Relaxed structures: I4/mcm TlSe(100) on P-62m CaAgP(10-10)

1 cell of TlSe(100) on 2 of CaAgP(10-10), with [001] along [1-210]; the film is strained by +3.8% and −0.5% in the plane and −0.9% along its normal. The learned potential PET-MAD placed the film on the substrate, for up to three pairs of terminations. DFT then relaxed up to 6 Å on each side of the interface, with the rest of the substrate held and the rest of the film rigid, and the same atoms of each slab alone.

The interface (24 Ag, 24 Ca, 24 P, 24 Se and 24 Tl atoms), relaxed in r2SCAN+rVV10:
120
Lattice="0 7.004 0 -8.3456 0 0 0 0 60.48" pbc="T T F"
P -8.343 0.016 6.785
P -4.17 0.016 6.785
Ca -4.174 2.828 6.794
Ca -0.001 2.828 6.794
Ag -6.257 5.462 6.934
Ag -2.085 5.462 6.934
Ag -6.263 0.912 8.261
Ag -2.09 0.912 8.261
P -6.259 3.493 8.665
P -2.086 3.493 8.665
Ca -4.173 5.591 9.269
Ca 0 5.591 9.269
Ca -4.173 2.028 10.295
Ca -0.001 2.028 10.295
P -6.26 7.003 10.805
P -2.087 7.003 10.805
Ag -6.259 4.381 11.275
Ag -2.086 4.381 11.275
Ag -6.259 1.744 12.798
Ag -2.086 1.744 12.798
P -4.173 3.502 12.798
P 0 3.502 12.798
Ca -4.173 6.391 12.798
Ca 0 6.391 12.798
Ag -6.259 4.381 14.321
Ag -2.086 4.381 14.321
P -6.259 0 14.82
P -2.086 0 14.82
Ca -4.173 2.057 15.3
Ca 0 2.057 15.3
Ca -4.173 5.559 16.361
Ca 0 5.559 16.361
P -6.259 3.502 16.841
P -2.086 3.502 16.841
Ag -6.259 0.879 17.34
Ag -2.086 0.879 17.34
P -4.173 0 18.863
P 0 0 18.863
Ca -4.173 2.889 18.863
Ca 0 2.889 18.863
Ag -6.259 5.245 18.863
Ag -2.086 5.245 18.863
Ag -6.259 0.879 20.386
Ag -2.086 0.879 20.386
P -6.259 3.502 20.885
P -2.086 3.502 20.885
Ca -4.173 5.559 21.366
Ca 0 5.559 21.366
Ca -4.173 2.057 22.427
Ca 0 2.057 22.427
P -6.259 0 22.907
P -2.086 0 22.907
Ag -6.259 4.381 23.406
Ag -2.086 4.381 23.406
Ag -2.084 1.747 24.94
Ag -6.266 1.755 24.931
P -4.169 3.52 24.862
P -0.01 3.505 24.877
Ca -4.169 6.4 24.959
Ca -0.014 6.409 24.967
Ag -6.314 4.413 26.368
Ag -2.042 4.403 26.434
P -6.277 6.992 26.929
P -2.086 6.993 26.959
Ca -4.163 2.136 27.408
Ca -0.034 2.103 27.507
Ca -4.173 5.521 28.597
P -6.268 3.619 28.763
Ca -0.014 5.568 28.817
P -2.1 3.59 28.858
Ag -6.19 1.118 29.292
Ag -2.227 1.09 29.381
Se -4.263 0.218 30.802
Se -8.314 0.736 30.79
Tl -5.144 3.432 31.813
Tl -1.662 3.013 32.08
Tl -2.1 6.3 32.809
Tl -6.538 6.847 32.763
Se -7.583 4.538 33.379
Se -5.066 1.411 34.182
Se -0.881 1.306 34.944
Se -3.89 4.745 34.96
Tl -2.407 6.543 36.337
Tl -2.404 3.041 36.415
Tl -6.576 3.056 36.361
Tl -6.579 6.558 36.39
Se -3.869 1.261 37.808
Se -0.94 4.825 37.809
Se -8.043 1.258 38.929
Se -5.114 4.824 38.927
Tl -6.58 3.041 40.323
Tl -2.403 6.558 40.347
Tl -2.406 3.056 40.377
Tl -6.577 6.543 40.401
Se -5.112 1.323 41.795
Se -8.042 4.763 41.794
Se -0.942 1.322 42.914
Se -3.871 4.76 42.915
Tl -6.576 3.056 44.334
Tl -2.407 6.543 44.309
Tl -2.404 3.041 44.387
Tl -6.579 6.558 44.363
Se -3.869 1.261 45.781
Se -0.94 4.825 45.782
Se -8.043 1.258 46.901
Se -5.114 4.824 46.9
Tl -6.58 3.041 48.295
Tl -2.406 3.056 48.349
Tl -2.403 6.558 48.32
Tl -6.577 6.543 48.373
Se -5.118 1.314 49.766
Se -8.043 4.771 49.76
Se -0.927 1.305 50.956
Se -3.898 4.79 50.957
Tl -6.616 3.078 52.18
Tl -6.559 6.582 52.194
Tl -2.405 6.545 52.423
Tl -2.421 3.043 52.453
Se -3.947 1.278 53.698
Se -0.876 4.797 53.7

The strained slab of I4/mcm TlSe(100) alone (24 Se and 24 Tl atoms), relaxed in r2SCAN+rVV10:
48
Lattice="0 7.004 0 -8.3456 0 0 0 0 35.84" pbc="T T F"
Se -8.057 1.194 6.569
Se -5.135 4.706 6.578
Tl -6.745 3.039 7.923
Tl -6.453 6.54 7.941
Tl -2.785 3.27 8.095
Tl -2.057 6.78 8.081
Se -5.126 1.368 9.416
Se -8.081 4.859 9.41
Se -0.947 1.292 10.562
Se -3.921 4.754 10.567
Tl -2.434 6.529 11.941
Tl -6.603 3.042 11.965
Tl -2.431 3.028 12.019
Tl -6.606 6.544 11.995
Se -3.896 1.247 13.412
Se -0.967 4.812 13.413
Se -8.07 1.244 14.533
Se -5.141 4.81 14.532
Tl -6.606 3.027 15.927
Tl -2.433 3.042 15.981
Tl -6.604 6.53 16.005
Tl -2.43 6.544 15.952
Se -5.139 1.31 17.4
Se -8.069 4.749 17.399
Se -0.968 1.308 18.518
Se -3.897 4.746 18.519
Tl -6.603 3.042 19.938
Tl -2.434 6.529 19.913
Tl -2.431 3.028 19.991
Tl -6.606 6.544 19.967
Se -3.896 1.247 21.385
Se -0.967 4.812 21.386
Se -8.07 1.244 22.505
Se -5.141 4.81 22.504
Tl -6.606 3.027 23.899
Tl -2.43 6.544 23.924
Tl -2.433 3.042 23.953
Tl -6.604 6.53 23.978
Se -5.145 1.3 25.37
Se -8.069 4.757 25.364
Se -0.954 1.291 26.56
Se -3.925 4.776 26.561
Tl -6.643 3.065 27.784
Tl -6.586 6.568 27.798
Tl -2.432 6.532 28.027
Tl -2.448 3.029 28.057
Se -3.974 1.264 29.303
Se -0.903 4.783 29.304

The interface (24 Ag, 24 Ca, 24 P, 24 Se and 24 Tl atoms), relaxed in r2SCAN+rVV10:
120
Lattice="0 7.004 0 -8.3456 0 0 0 0 61.44" pbc="T T F"
Ca -4.175 1.841 6.941
Ca -0.002 1.841 6.941
P -6.262 0.095 7.393
P -2.089 0.095 7.393
Ag -6.264 4.626 8.028
Ag -2.091 4.626 8.028
P -4.172 3.505 9.319
P 0 3.505 9.319
Ca -4.175 6.436 9.349
Ca -0.003 6.436 9.349
Ag -6.261 1.778 9.416
Ag -2.088 1.778 9.416
Ag -6.26 4.391 10.931
Ag -2.087 4.391 10.931
P -6.261 0.011 11.434
P -2.088 0.011 11.434
Ca -4.173 2.057 11.882
Ca 0 2.057 11.882
Ca -4.173 5.559 12.943
Ca 0 5.559 12.943
P -6.259 3.502 13.423
P -2.086 3.502 13.423
Ag -6.259 0.879 13.922
Ag -2.086 0.879 13.922
P -4.173 0 15.445
P 0 0 15.445
Ca -4.173 2.889 15.445
Ca 0 2.889 15.445
Ag -6.259 5.245 15.445
Ag -2.086 5.245 15.445
Ag -6.259 0.879 16.968
Ag -2.086 0.879 16.968
P -6.259 3.502 17.467
P -2.086 3.502 17.467
Ca -4.173 5.559 17.947
Ca 0 5.559 17.947
Ca -4.173 2.057 19.009
Ca 0 2.057 19.009
P -6.259 0 19.489
P -2.086 0 19.489
Ag -6.259 4.381 19.988
Ag -2.086 4.381 19.988
Ag -6.259 1.744 21.511
Ag -2.086 1.744 21.511
P -4.173 3.502 21.511
P 0 3.502 21.511
Ca -4.173 6.391 21.511
Ca 0 6.391 21.511
Ag -6.259 4.381 23.034
Ag -2.086 4.381 23.034
P -6.259 0 23.533
P -2.086 0 23.533
Ca -4.173 2.057 24.013
Ca 0 2.057 24.013
Ca -4.17 5.549 25.076
Ca -0.004 5.557 25.085
P -6.264 3.5 25.527
P -2.081 3.503 25.578
Ag -6.266 0.863 26.035
Ag -2.083 0.889 26.029
Ag -6.288 5.266 27.532
Ag -2.066 5.318 27.543
P -4.171 0.012 27.554
Ca -8.28 2.883 27.615
Ca -4.232 2.895 27.588
P -0.001 7.003 27.643
Ag -2.117 1.059 28.972
Ag -6.228 1.003 29.058
P -2.071 3.601 29.426
P -6.253 3.507 29.549
Ca -4.301 5.472 29.967
Ca -8.178 5.481 30.134
Se -2.18 4.529 31.545
Se -6.061 6.888 31.674
Tl -3.354 1.664 32.146
Tl -7.546 2.47 32.164
Tl -4.543 5.43 33.571
Tl -0.029 5.415 33.727
Se -5.28 3.043 34.177
Se -2.587 6.85 34.568
Se -1.124 3.248 35.722
Se -6.432 6.728 35.778
Tl -7.982 1.488 37.101
Tl -3.805 4.976 37.125
Tl -3.808 1.474 37.154
Tl -7.979 4.99 37.179
Se -6.514 3.206 38.573
Se -1.098 6.771 38.572
Se -2.344 3.208 39.691
Se -5.273 6.774 39.693
Tl -7.978 1.474 41.111
Tl -7.981 4.976 41.141
Tl -3.809 4.99 41.087
Tl -3.806 1.488 41.165
Se -5.271 3.269 42.558
Se -2.342 6.708 42.559
Se -1.1 3.272 43.679
Se -6.516 6.71 43.678
Tl -7.982 1.488 45.073
Tl -3.808 1.474 45.127
Tl -3.805 4.976 45.098
Tl -7.979 4.99 45.151
Se -6.514 3.206 46.546
Se -1.098 6.771 46.545
Se -2.344 3.208 47.664
Se -5.273 6.774 47.665
Tl -7.978 1.474 49.084
Tl -3.806 1.488 49.137
Tl -7.981 4.976 49.113
Tl -3.809 4.99 49.059
Se -5.272 3.261 50.524
Se -2.348 6.717 50.53
Se -1.128 3.241 51.721
Se -6.502 6.726 51.72
Tl -3.845 4.953 52.944
Tl -3.788 1.449 52.958
Tl -7.98 1.486 53.187
Tl -7.996 4.988 53.217
Se -6.451 3.235 54.464
Se -1.176 6.754 54.462

The interface (24 Ag, 24 Ca, 24 P, 24 Se and 24 Tl atoms), relaxed in r2SCAN+rVV10:
120
Lattice="0 7.004 0 -8.3456 0 0 0 0 60.48" pbc="T T F"
Ag -6.261 1.207 6.681
Ag -2.088 1.207 6.681
P -6.259 3.642 6.947
P -2.086 3.642 6.947
Ca -4.172 5.488 7.206
Ca 0.001 5.488 7.206
Ca -4.175 2.212 8.49
Ca -0.002 2.212 8.49
P -6.26 6.979 8.89
P -2.087 6.979 8.89
Ag -6.264 4.417 9.438
Ag -2.091 4.417 9.438
Ag -6.259 1.753 10.938
Ag -2.086 1.753 10.938
Ca -4.174 6.405 10.907
Ca -0.001 6.405 10.907
P -8.344 3.528 11.004
P -4.171 3.528 11.004
Ag -6.259 4.381 12.449
Ag -2.086 4.381 12.449
P -6.259 0 12.948
P -2.086 0 12.948
Ca -4.173 2.057 13.428
Ca 0 2.057 13.428
Ca -4.173 5.559 14.49
Ca 0 5.559 14.49
P -6.259 3.502 14.97
P -2.086 3.502 14.97
Ag -6.259 0.879 15.469
Ag -2.086 0.879 15.469
P -4.173 0 16.992
P 0 0 16.992
Ca -4.173 2.889 16.992
Ca 0 2.889 16.992
Ag -6.259 5.245 16.992
Ag -2.086 5.245 16.992
Ag -6.259 0.879 18.515
Ag -2.086 0.879 18.515
P -6.259 3.502 19.014
P -2.086 3.502 19.014
Ca -4.173 5.559 19.494
Ca 0 5.559 19.494
Ca -4.173 2.057 20.555
Ca 0 2.057 20.555
P -6.259 0 21.036
P -2.086 0 21.036
Ag -6.259 4.381 21.535
Ag -2.086 4.381 21.535
Ag -6.259 1.744 23.058
Ag -2.086 1.744 23.058
P -4.173 3.502 23.058
P 0 3.502 23.058
Ca -4.173 6.391 23.058
Ca 0 6.391 23.058
Ag -6.257 4.367 24.577
Ag -2.09 4.367 24.575
P -6.26 6.993 25.034
P -2.076 0.002 25.063
Ca -4.173 2.044 25.572
Ca -0.01 2.046 25.573
Ca -4.15 5.542 26.603
Ca -0.007 5.548 26.573
P -2.122 3.508 27.122
P -6.285 3.464 27.174
Ag -6.24 0.879 27.512
Ag -2.114 0.932 27.614
Ag -6.205 5.397 28.86
P -8.296 0.023 29.008
Ca -0.146 3.048 29.139
Ag -2.126 5.492 29.063
P -4.189 6.988 29.067
Ca -4.231 2.773 29.237
Se -7.276 1.128 30.786
Se -2.238 3.561 31.106
Tl -4.312 5.804 31.989
Tl -7.992 5.277 32.124
Tl -0.857 1.846 32.746
Tl -4.938 2.016 32.923
Se -1.905 6.654 33.646
Se -7.443 3.179 34.21
Se -6.152 6.759 34.979
Se -3.209 3.224 35.067
Tl -4.738 4.987 36.428
Tl -4.735 1.484 36.506
Tl -0.561 1.47 36.452
Tl -0.564 4.972 36.481
Se -6.2 3.265 37.899
Se -3.271 6.705 37.9
Se -2.029 3.268 39.02
Se -7.445 6.706 39.019
Tl -0.565 1.485 40.414
Tl -4.734 4.972 40.439
Tl -4.737 1.47 40.468
Tl -0.562 4.986 40.492
Se -7.443 3.203 41.887
Se -2.027 6.767 41.886
Se -3.272 3.204 43.005
Se -6.201 6.77 43.006
Tl -0.561 1.47 44.425
Tl -4.738 4.987 44.4
Tl -4.735 1.484 44.478
Tl -0.564 4.972 44.454
Se -6.2 3.265 45.872
Se -3.271 6.705 45.873
Se -2.029 3.268 46.992
Se -7.445 6.706 46.991
Tl -4.737 1.47 48.44
Tl -0.565 1.485 48.386
Tl -4.734 4.972 48.411
Tl -0.562 4.986 48.465
Se -7.449 3.212 49.857
Se -2.028 6.759 49.851
Se -3.258 3.221 51.047
Se -6.229 6.74 51.048
Tl -0.601 1.448 52.271
Tl -0.544 4.948 52.285
Tl -4.752 1.483 52.544
Tl -4.736 4.985 52.514
Se -6.277 3.248 53.79
Se -3.207 6.733 53.791
